Relaxed structures from a DFT study of Cu substituting for Si at the Σ5 (001) twist grain boundary in diamond-cubic Si

They can include metastable forms and reference structures, such as a clean host or a free molecule. Learned potentials proposed many of the starting structures, and made any amorphous part.

A periodic cell (CuSi251, net moment 1 μB), relaxed in r2SCAN:
252
Lattice="8.6081 8.6081 0 -8.6081 8.6081 0 1.5371 -4.3035 33.903" pbc="T T T"
Si 1.145 3.514 0.175
Si 1.145 12.123 0.177
Si -6.314 10.16 0.416
Si 2.294 10.162 0.417
Si -2.644 10.711 0.684
Si 5.965 10.71 0.686
Si -1.777 5.957 0.907
Si -1.777 14.565 0.91
Si -3.61 7.392 1.304
Si 4.999 7.393 1.306
Si -7.915 8.694 1.302
Si 0.692 8.697 1.301
Si -5.443 5.956 1.695
Si 3.165 5.957 1.694
Si -4.577 10.71 1.917
Si 4.032 10.709 1.92
Si -0.904 1.557 2.186
Si -0.906 10.168 2.186
Si 0.249 3.517 2.426
Si 0.248 12.128 2.428
Si -6.933 7.291 2.923
Si 1.674 7.294 2.92
Si -1.31 5.192 3.042
Si -1.311 13.801 3.046
Si 3.617 4.069 3.053
Si -3.719 8.91 3.134
Si 4.892 8.909 3.139
Si 3.617 12.676 3.056
Si 1.785 3.255 4.248
Si 6.745 9.75 4.28
Si -1.868 9.75 4.278
Si 1.784 11.865 4.25
Si -3.225 4.724 4.357
Si 5.38 4.723 4.358
Si 0.064 6.46 4.375
Si 0.065 15.067 4.381
Si -5.37 8.116 4.458
Si 3.235 8.117 4.457
Si -6.115 9.996 5.632
Si 2.49 9.997 5.632
Si -2.528 2.949 5.687
Si -4.265 6.424 5.688
Si 4.335 6.422 5.688
Si -0.853 8.18 5.674
Si 7.76 8.179 5.681
Si -2.534 11.555 5.688
Si 0.903 4.782 5.769
Si 0.904 13.389 5.777
Si -2.576 7.336 7.041
Si 6.026 7.335 7.035
Si 0.838 9.098 7.05
Si -4.324 10.765 7.015
Si 4.287 10.769 7.005
Si 0.848 0.492 7.055
Si -0.833 3.852 7.069
Si -5.956 5.586 7.092
Si 2.644 5.582 7.094
Si -0.84 12.453 7.068
Si 3.456 3.855 8.431
Si -1.712 5.607 8.387
Si 6.882 5.602 8.378
Si -6.829 7.355 8.384
Si 1.762 7.351 8.379
Si -3.448 9.049 8.399
Si 5.153 9.051 8.387
Si 3.472 12.468 8.424
Si 0.003 2.165 8.476
Si -0.003 10.766 8.477
Si 0.035 6.471 9.73
Si 0.028 15.079 9.697
Si -1.747 1.285 9.783
Si 1.748 3.017 9.821
Si -3.428 4.765 9.754
Si 5.163 4.764 9.753
Si -5.131 8.189 9.802
Si 3.457 8.194 9.778
Si -1.745 9.885 9.807
Si 1.756 11.628 9.793
Si -2.613 3.04 11.09
Si 0.875 4.775 11.139
Si 4.322 6.474 11.147
Si 7.783 8.15 11.107
Si 2.596 9.901 11.149
Si -2.627 11.652 11.095
Si 0.878 13.387 11.093
Si 2.601 1.284 11.173
Si -4.25 6.463 11.171
Si -0.818 8.148 11.153
Si -0.87 3.835 12.421
Si -0.876 12.487 12.387
Si 0.86 0.425 12.52
Si 4.304 2.198 12.513
Si -6.041 5.663 12.485
Si 2.574 5.681 12.523
Si 6.109 7.268 12.498
Si 0.871 9.083 12.533
Si 4.301 10.804 12.481
Si -2.468 7.234 12.566
Si 5.394 9.125 13.724
Si -0.015 2.166 13.824
Si -3.254 9.091 13.756
Si -0.066 10.826 13.829
Si 3.256 12.486 13.815
Si 3.35 3.927 13.859
Si -1.757 5.36 13.942
Si 6.96 5.501 13.856
Si -6.773 7.418 13.913
Si 1.889 7.496 13.921
Si -3.592 4.536 15.123
Si -4.933 8.296 15.074
Si 3.746 8.33 15.061
Si 1.342 12.104 15.133
Si 1.38 3.446 15.152
Si 5.168 4.605 15.175
Si -1.643 1.313 15.273
Si -1.676 9.935 15.28
Si -0.22 5.095 15.763
Cu -0.543 13.51 15.846
Si 0.746 -1.815 15.901
Si 0.915 7.065 16.009
Si -4.068 6.48 16.276
Si 4.609 6.54 16.3
Si -3.159 2.647 16.494
Si 5.474 2.672 16.542
Si -0.69 -0.163 16.855
Si 3.612 1.226 16.891
Si -0.705 8.517 16.893
Si 3.577 9.863 16.875
Si 1.777 2.653 17.294
Si 1.723 11.314 17.29
Si -6.043 6.438 17.453
Si 2.655 6.503 17.502
Si -2.319 7.044 17.767
Si 6.316 7.058 17.834
Si -1.146 5.094 18.01
Si 7.487 5.113 18.118
Si 0.292 1.272 18.481
Si 0.258 9.937 18.511
Si -2.704 3.417 18.632
Si 5.901 3.454 18.691
Si 2.219 4.545 18.653
Si -5.164 8.264 18.684
Si 3.474 8.331 18.713
Si 2.192 13.147 18.695
Si 0.382 5.361 19.838
Si -1.321 2.132 19.942
Si -3.298 7.46 19.854
Si 5.314 7.506 19.889
Si 0.382 13.975 19.921
Si 1.843 0.482 20.047
Si -4.625 3.878 19.956
Si 3.966 3.886 19.976
Si 1.827 9.115 20.044
Si -1.338 10.763 19.991
Si 1.087 7.23 21.216
Si 1.1 -1.377 21.258
Si 2.934 2.177 21.296
Si -3.935 5.658 21.281
Si 4.666 5.676 21.284
Si -2.276 9.038 21.26
Si 6.35 9.061 21.28
Si 2.938 10.791 21.297
Si -0.485 3.814 21.352
Si -0.485 12.421 21.41
Si -0.564 -0.468 22.643
Si -2.234 4.746 22.644
Si -5.718 6.452 22.622
Si 2.873 6.457 22.609
Si -0.571 8.126 22.623
Si 4.627 1.278 22.654
Si 1.248 3.022 22.703
Si 6.362 4.759 22.66
Si 4.63 9.895 22.66
Si 1.261 11.624 22.726
Si 0.344 1.265 23.994
Si -3.121 3.025 24.006
Si 5.484 3.021 24.002
Si 2.076 4.753 24.038
Si -1.397 6.445 24.027
Si 7.207 6.455 24.037
Si -4.858 8.168 24.002
Si 3.742 8.169 23.995
Si 0.345 9.857 23.988
Si -6.525 4.753 24.052
Si -1.383 2.15 25.35
Si -1.381 10.754 25.342
Si 2.046 0.427 25.386
Si -4.813 3.877 25.41
Si 3.788 3.872 25.402
Si 0.335 5.599 25.371
Si 8.943 5.603 25.374
Si -3.131 7.305 25.357
Si 5.468 7.309 25.358
Si 2.044 9.03 25.388
Si 1.189 -1.301 26.733
Si -2.27 0.426 26.703
Si -0.523 3.875 26.724
Si 8.086 3.872 26.72
Si 4.661 5.597 26.748
Si 1.191 7.301 26.734
Si -2.264 9.033 26.701
Si 2.903 2.153 26.762
Si -3.943 5.602 26.754
Si 2.903 10.76 26.761
Si -0.555 -0.454 28.061
Si 4.646 1.278 28.1
Si 1.176 3.04 28.121
Si -2.218 4.742 28.116
Si 6.389 4.739 28.11
Si -5.684 6.457 28.073
Si 2.925 6.452 28.073
Si -0.552 8.153 28.061
Si 4.643 9.886 28.103
Si 1.177 11.648 28.119
Si 0.271 1.273 29.398
Si 5.503 3.018 29.449
Si 0.274 9.881 29.398
Si 3.765 -0.454 29.451
Si -3.106 3.018 29.451
Si -6.522 4.777 29.473
Si 2.087 4.776 29.475
Si -1.352 6.458 29.498
Si 7.255 6.456 29.495
Si 3.764 8.151 29.45
Si 2.015 0.474 30.731
Si 2.016 9.081 30.732
Si -1.414 2.115 30.808
Si 7.195 2.115 30.807
Si -4.824 3.86 30.832
Si 3.786 3.859 30.832
Si -3.146 7.247 30.822
Si 5.462 7.245 30.821
Si 0.435 -2.922 30.88
Si 0.436 5.686 30.882
Si -0.317 3.807 32.048
Si 8.292 3.807 32.049
Si -2.452 0.416 32.145
Si 2.858 2.149 32.13
Si -2.451 9.026 32.146
Si 2.858 10.757 32.131
Si -3.814 5.439 32.227
Si 4.795 5.438 32.228
Si 1.143 -1.053 32.259
Si 1.143 7.556 32.261
Si -1.964 4.603 33.374
Si 6.644 4.603 33.375
Si -0.689 -0.236 33.452
Si 4.239 0.884 33.461
Si -0.689 8.373 33.453
Si 4.239 9.492 33.461
Si 1.249 2.989 33.584
Si 1.249 11.596 33.585

A periodic cell (CuSi251, net moment 1 μB), relaxed in r2SCAN:
252
Lattice="8.6081 8.6081 0 -8.6081 8.6081 0 1.5371 -4.3035 33.903" pbc="T T T"
Si 1.133 3.522 0.186
Si 1.133 12.13 0.189
Si -6.326 10.168 0.429
Si 2.282 10.167 0.427
Si -2.656 10.718 0.698
Si 5.953 10.718 0.697
Si -1.789 5.963 0.919
Si -1.788 14.572 0.922
Si -3.622 7.398 1.315
Si 4.986 7.399 1.315
Si -7.927 8.701 1.315
Si 0.681 8.701 1.313
Si -5.454 5.961 1.708
Si 3.154 5.962 1.706
Si -4.588 10.714 1.931
Si 4.02 10.714 1.929
Si -0.917 1.564 2.198
Si -0.917 10.171 2.199
Si 0.237 3.523 2.437
Si 0.237 12.13 2.44
Si -6.945 7.295 2.933
Si 1.662 7.297 2.932
Si 3.605 4.072 3.066
Si -1.322 5.195 3.054
Si -3.73 8.913 3.148
Si 4.878 8.914 3.148
Si 3.604 12.678 3.067
Si -1.322 13.804 3.057
Si 1.773 3.256 4.26
Si -1.878 9.751 4.291
Si 6.732 9.75 4.29
Si 1.773 11.863 4.263
Si -3.237 4.721 4.367
Si 5.37 4.724 4.37
Si 0.052 6.461 4.388
Si 0.055 15.067 4.393
Si -5.383 8.116 4.469
Si 3.224 8.119 4.468
Si -6.127 9.996 5.645
Si 2.478 9.995 5.648
Si -2.544 2.946 5.698
Si -4.282 6.419 5.696
Si 4.326 6.425 5.696
Si -0.863 8.178 5.69
Si 7.748 8.179 5.69
Si -2.545 11.555 5.7
Si 0.889 4.78 5.783
Si 0.891 13.386 5.789
Si -2.592 7.328 7.046
Si 6.017 7.334 7.046
Si -4.334 10.764 7.026
Si 4.274 10.765 7.025
Si 0.834 0.489 7.067
Si -0.849 3.844 7.079
Si -5.968 5.58 7.104
Si 2.635 5.584 7.099
Si 0.828 9.095 7.068
Si -0.85 12.45 7.083
Si 3.447 3.859 8.436
Si -1.736 5.596 8.392
Si 6.872 5.6 8.389
Si -6.844 7.347 8.393
Si 1.754 7.345 8.394
Si -3.461 9.039 8.402
Si 5.146 9.045 8.404
Si 3.454 12.464 8.445
Si -0.012 2.159 8.489
Si -0.015 10.763 8.496
Si 0.014 6.455 9.724
Si 0.018 15.072 9.713
Si -1.758 1.276 9.807
Si 1.737 3.022 9.819
Si -3.446 4.759 9.775
Si 5.155 4.76 9.762
Si -5.145 8.183 9.804
Si 3.455 8.182 9.797
Si -1.759 9.867 9.812
Si 1.74 11.626 9.822
Si -2.633 3.031 11.113
Si 0.844 4.766 11.141
Si 7.779 8.138 11.131
Si -2.646 11.632 11.089
Si 0.855 13.387 11.125
Si 2.592 1.289 11.159
Si -4.269 6.467 11.185
Si 4.322 6.462 11.172
Si -0.822 8.125 11.152
Si 2.594 9.889 11.165
Si -0.895 3.826 12.447
Si -0.895 12.433 12.389
Si 0.859 0.451 12.514
Si 4.282 2.193 12.514
Si -6.059 5.685 12.511
Si 2.543 5.666 12.514
Si 6.118 7.238 12.53
Si 0.877 9.037 12.533
Si 4.286 10.795 12.516
Si -2.476 7.237 12.572
Si 3.231 3.889 13.845
Si -3.209 9.121 13.755
Si 5.383 9.097 13.751
Si -0.048 10.769 13.805
Si 3.247 12.505 13.826
Si -0.066 2.138 13.852
Si 6.835 5.376 13.873
Si -6.706 7.511 13.909
Si 1.905 7.465 13.943
Si -1.772 5.369 13.956
Si 5.027 4.549 15.102
Si -3.609 4.555 15.144
Si -4.863 8.338 15.08
Si 3.774 8.272 15.108
Si 1.314 12.069 15.11
Si 1.312 3.422 15.168
Si -1.679 1.282 15.318
Si -1.644 9.948 15.288
Si -0.275 13.727 15.68
Si -0.248 5.1 15.787
Si 0.903 -1.548 15.964
Si 0.929 7.047 16.031
Si 4.653 6.448 16.342
Si -4.043 6.513 16.296
Si -3.165 2.662 16.504
Si 5.497 2.716 16.509
Si -0.695 -0.155 16.942
Si 3.644 1.263 16.918
Si -0.68 8.525 16.904
Si 3.609 9.842 16.902
Si 1.77 2.653 17.304
Si 1.747 11.286 17.257
Si -5.997 6.545 17.498
Si 2.679 6.485 17.521
Si -2.303 7.078 17.789
Si 6.473 6.804 17.894
Cu 7.757 4.909 17.951
Si -1.174 5.104 18.035
Si 0.257 1.318 18.526
Si 0.291 9.94 18.519
Si -2.771 3.455 18.647
Si 2.051 13.218 18.624
Si 5.877 3.508 18.668
Si 2.204 4.541 18.674
Si -5.134 8.339 18.732
Si 3.545 8.304 18.718
Si -4.742 3.931 19.943
Si 0.367 5.366 19.853
Si 8.864 5.505 19.938
Si 5.381 7.427 19.883
Si -3.281 7.506 19.877
Si -1.371 2.174 19.97
Si 3.959 3.88 19.986
Si 1.873 9.1 20.042
Si -1.318 10.835 19.967
Si 1.832 0.525 20.074
Si 1.08 7.241 21.223
Si 1.11 -1.333 21.29
Si 2.919 2.2 21.331
Si -3.966 5.688 21.272
Si 4.649 5.669 21.308
Si 6.35 9.048 21.273
Si -2.269 9.1 21.26
Si 2.917 10.81 21.298
Si -0.509 3.837 21.377
Si -0.502 12.49 21.413
Si -2.264 4.77 22.646
Si -5.717 6.48 22.646
Si 2.855 6.468 22.623
Si -0.575 8.165 22.622
Si 4.622 9.904 22.645
Si -0.568 -0.442 22.667
Si 4.626 1.305 22.669
Si 1.228 3.046 22.726
Si 6.341 4.774 22.692
Si 1.243 11.657 22.722
Si 0.333 1.289 24.018
Si -3.132 3.035 24.003
Si 5.469 3.038 24.031
Si -1.418 6.477 24.02
Si -4.859 8.195 24.021
Si 3.729 8.189 23.996
Si 0.332 9.889 23.994
Si -6.532 4.773 24.061
Si 2.059 4.773 24.059
Si 7.197 6.476 24.052
Si 2.039 0.449 25.403
Si -1.399 2.171 25.363
Si -4.822 3.887 25.415
Si 3.771 3.892 25.422
Si 0.312 5.625 25.376
Si 8.934 5.619 25.385
Si -3.137 7.327 25.373
Si 5.453 7.331 25.368
Si 2.033 9.054 25.391
Si -1.392 10.773 25.361
Si 1.181 -1.285 26.744
Si -2.283 0.445 26.715
Si -0.538 3.898 26.733
Si 8.077 3.891 26.734
Si 1.175 7.324 26.739
Si -2.273 9.052 26.72
Si 2.891 2.172 26.782
Si -3.951 5.615 26.76
Si 4.648 5.619 26.76
Si 2.893 10.776 26.772
Si -0.567 -0.439 28.07
Si 4.634 1.294 28.116
Si 1.16 3.059 28.133
Si -2.231 4.758 28.129
Si 6.377 4.757 28.121
Si -5.692 6.469 28.082
Si 2.908 6.471 28.081
Si -0.562 8.17 28.077
Si 4.63 9.902 28.117
Si 1.167 11.664 28.132
Si 0.258 1.288 29.408
Si 0.264 9.897 29.412
Si 3.755 -0.442 29.462
Si -3.118 3.032 29.464
Si 5.493 3.034 29.462
Si -6.531 4.791 29.484
Si 2.074 4.792 29.485
Si -1.363 6.473 29.512
Si 7.244 6.471 29.506
Si 3.751 8.166 29.462
Si 2.002 0.486 30.74
Si 2.004 9.094 30.746
Si -1.427 2.127 30.82
Si 7.184 2.129 30.82
Si -4.835 3.872 30.845
Si 3.772 3.872 30.842
Si -3.157 7.259 30.835
Si 5.449 7.257 30.832
Si 0.424 -2.91 30.89
Si 0.424 5.698 30.895
Si 2.847 2.159 32.141
Si -0.328 3.817 32.061
Si 8.282 3.819 32.06
Si 2.848 10.768 32.144
Si -2.464 0.426 32.157
Si -3.824 5.449 32.24
Si 4.783 5.448 32.238
Si -2.462 9.038 32.158
Si 1.132 -1.041 32.269
Si 1.131 7.567 32.273
Si -1.976 4.61 33.387
Si 6.632 4.611 33.386
Si -0.702 -0.228 33.462
Si 4.227 0.893 33.472
Si -0.702 8.381 33.465
Si 4.227 9.5 33.474
Si 1.237 2.996 33.595
Si 1.237 11.605 33.596

A periodic cell (CuSi251, net moment 1 μB), relaxed in r2SCAN:
252
Lattice="8.6081 8.6081 0 -8.6081 8.6081 0 1.5371 -4.3035 33.903" pbc="T T T"
Si 1.134 3.519 0.185
Si 1.134 12.128 0.184
Si -6.326 10.165 0.422
Si 2.281 10.165 0.422
Si -2.656 10.716 0.692
Si 5.951 10.715 0.692
Si -1.79 5.962 0.915
Si -1.79 14.569 0.915
Si -3.623 7.398 1.312
Si 4.984 7.397 1.313
Si -7.93 8.701 1.308
Si 0.678 8.702 1.309
Si -5.458 5.964 1.702
Si 3.15 5.962 1.702
Si -4.59 10.717 1.924
Si 4.017 10.717 1.924
Si -0.921 1.564 2.194
Si -0.92 10.172 2.196
Si 0.231 3.524 2.434
Si 0.231 12.133 2.434
Si -6.951 7.299 2.928
Si 1.656 7.298 2.928
Si 3.598 4.074 3.063
Si -1.33 5.197 3.051
Si -3.736 8.917 3.144
Si 4.871 8.916 3.144
Si 3.597 12.682 3.062
Si -1.329 13.806 3.052
Si 1.764 3.264 4.258
Si -1.886 9.76 4.289
Si 6.721 9.759 4.286
Si 1.763 11.873 4.259
Si -3.249 4.732 4.365
Si 5.36 4.733 4.366
Si 0.042 6.468 4.385
Si 0.043 15.077 4.386
Si -5.394 8.128 4.464
Si 3.212 8.128 4.464
Si -6.142 10.007 5.642
Si 2.461 10.005 5.643
Si -2.56 2.955 5.694
Si -4.296 6.433 5.694
Si 4.313 6.434 5.693
Si -0.876 8.186 5.687
Si 7.734 8.189 5.685
Si -2.558 11.565 5.697
Si 0.875 4.788 5.78
Si 0.877 13.398 5.783
Si -2.61 7.347 7.045
Si 6 7.351 7.043
Si -4.352 10.78 7.023
Si 4.253 10.779 7.02
Si 0.814 0.505 7.063
Si -0.869 3.857 7.075
Si -5.987 5.598 7.101
Si 2.62 5.596 7.096
Si 0.812 9.109 7.066
Si -0.867 12.468 7.079
Si 3.43 3.874 8.437
Si -1.757 5.613 8.386
Si 6.852 5.619 8.387
Si -6.866 7.367 8.39
Si 1.741 7.359 8.389
Si -3.485 9.059 8.404
Si 5.125 9.062 8.401
Si 3.431 12.479 8.438
Si -0.036 2.174 8.488
Si -0.041 10.778 8.491
Si -0.008 6.48 9.711
Si -0.007 15.098 9.711
Si -1.788 1.3 9.811
Si 1.712 3.042 9.814
Si -3.472 4.779 9.767
Si 5.135 4.784 9.764
Si -5.173 8.205 9.804
Si 3.441 8.194 9.798
Si -1.791 9.901 9.817
Si 1.712 11.641 9.812
Si -2.655 3.065 11.116
Si 0.83 4.798 11.126
Si -0.858 8.148 11.134
Si 7.744 8.16 11.135
Si -2.678 11.668 11.109
Si 0.823 13.403 11.112
Si 2.558 1.311 11.161
Si -4.304 6.481 11.177
Si 4.311 6.48 11.188
Si 2.569 9.905 11.15
Si -0.906 3.879 12.435
Si -0.919 12.472 12.408
Si 0.817 0.481 12.514
Si 4.225 2.241 12.522
Si -6.097 5.687 12.5
Si 2.514 5.702 12.517
Si 0.837 9.067 12.51
Si 4.256 10.813 12.503
Si -2.516 7.261 12.552
Si 6.107 7.254 12.564
Si -3.262 9.149 13.716
Si 5.361 9.129 13.748
Si -0.085 2.198 13.84
Si -0.079 10.791 13.793
Si 3.196 12.505 13.823
Si 3.158 3.933 13.878
Si -1.794 5.413 13.95
Si 6.799 5.375 13.94
Si -6.795 7.494 13.888
Si 1.846 7.506 13.926
Si -4.933 8.321 14.997
Si -3.623 4.538 15.092
Si 4.963 4.571 15.137
Si 3.71 8.334 15.072
Si 1.214 3.5 15.221
Si -1.689 9.956 15.249
Si 1.292 12.034 15.156
Si -1.691 1.348 15.293
Si -0.274 13.703 15.766
Si -0.379 5.213 15.88
Si 0.871 -1.549 15.99
Si 0.876 7.115 16.021
Si -4.046 6.523 16.156
Si 4.561 6.528 16.288
Si -3.157 2.71 16.524
Si 5.434 2.679 16.479
Si 3.615 1.226 16.846
Si -0.699 -0.073 16.9
Si -0.774 8.527 16.867
Si 3.624 9.848 16.909
Si 1.78 2.661 17.306
Si 1.761 11.241 17.285
Si -5.957 6.46 17.423
Si 2.618 6.532 17.512
Si 6.308 7.065 17.788
Cu -2.601 7.358 17.757
Si 7.451 5.095 18.023
Si -1.42 5.456 18.225
Si 0.371 1.26 18.534
Si 0.249 9.902 18.507
Si 5.882 3.423 18.635
Si -4.885 8.188 18.588
Si 2.242 13.135 18.633
Si -2.684 3.483 18.674
Si 2.169 4.573 18.659
Si 3.491 8.324 18.737
Si 0.407 13.947 19.83
Si 3.959 3.911 19.947
Si 0.338 5.417 19.868
Si 5.344 7.487 19.879
Si 2.046 0.41 19.995
Si -1.264 2.164 19.959
Si -4.633 3.841 19.977
Si -3.081 7.265 19.967
Si -1.349 10.745 19.968
Si 1.826 9.102 20.055
Si 1.147 -1.398 21.197
Si 2.986 2.168 21.275
Si 4.686 5.671 21.283
Si 1.114 7.229 21.255
Si -2.223 9.004 21.288
Si 6.369 9.072 21.257
Si 2.928 10.773 21.312
Si -0.467 3.836 21.383
Si -3.952 5.589 21.357
Si -0.48 12.421 21.362
Si -0.525 -0.466 22.594
Si 6.386 4.753 22.645
Si -5.737 6.431 22.645
Si 2.903 6.451 22.621
Si 4.657 1.265 22.652
Si 1.283 3.008 22.689
Si -2.222 4.719 22.695
Si -0.53 8.129 22.669
Si 4.644 9.884 22.655
Si 1.251 11.627 22.718
Si 0.365 1.256 23.978
Si -3.111 2.996 24.031
Si 5.512 3.014 23.999
Si 2.102 4.738 24.037
Si -1.386 6.441 24.048
Si 7.237 6.459 24.009
Si -4.852 8.162 23.999
Si 3.766 8.165 24.002
Si 0.364 9.868 24.013
Si -6.532 4.736 24.07
Si 2.057 0.423 25.387
Si -1.361 2.129 25.354
Si -4.809 3.863 25.42
Si 3.812 3.864 25.402
Si 0.355 5.585 25.373
Si 8.943 5.601 25.382
Si -3.127 7.302 25.365
Si 5.498 7.305 25.35
Si 2.068 9.031 25.397
Si -1.369 10.753 25.359
Si 1.196 -1.304 26.737
Si -2.253 0.416 26.712
Si -0.511 3.865 26.726
Si 8.088 3.874 26.733
Si 4.68 5.596 26.744
Si 1.202 7.297 26.733
Si -2.261 9.03 26.71
Si 2.914 2.15 26.763
Si -3.94 5.595 26.758
Si 2.913 10.755 26.779
Si -0.545 -0.46 28.073
Si 4.649 1.274 28.109
Si 1.186 3.036 28.125
Si -2.211 4.736 28.115
Si 6.392 4.739 28.123
Si -5.68 6.452 28.079
Si 2.937 6.45 28.071
Si -0.545 8.147 28.062
Si 4.656 9.881 28.111
Si 1.181 11.647 28.128
Si 0.276 1.273 29.405
Si 0.273 9.879 29.402
Si 3.765 -0.457 29.457
Si -3.101 3.017 29.457
Si 5.501 3.017 29.458
Si -6.521 4.776 29.481
Si 2.092 4.777 29.476
Si -1.35 6.455 29.5
Si 7.257 6.455 29.507
Si 3.768 8.149 29.455
Si 2.016 0.473 30.74
Si 2.016 9.081 30.735
Si -1.412 2.116 30.815
Si 7.193 2.113 30.813
Si -4.823 3.859 30.837
Si 3.783 3.859 30.839
Si -3.145 7.244 30.826
Si 5.462 7.245 30.83
Si 0.435 -2.924 30.891
Si 0.438 5.686 30.884
Si 2.852 2.151 32.139
Si -0.321 3.811 32.056
Si 8.284 3.807 32.056
Si 2.852 10.759 32.135
Si -2.458 0.42 32.152
Si -3.82 5.44 32.234
Si 4.787 5.44 32.235
Si -2.458 9.025 32.151
Si 1.137 -1.051 32.267
Si 1.138 7.559 32.264
Si -1.971 4.607 33.381
Si 6.635 4.605 33.382
Si -0.697 -0.232 33.458
Si 4.231 0.886 33.468
Si -0.696 8.376 33.457
Si 4.231 9.495 33.468
Si 1.24 2.991 33.593
Si 1.241 11.597 33.591
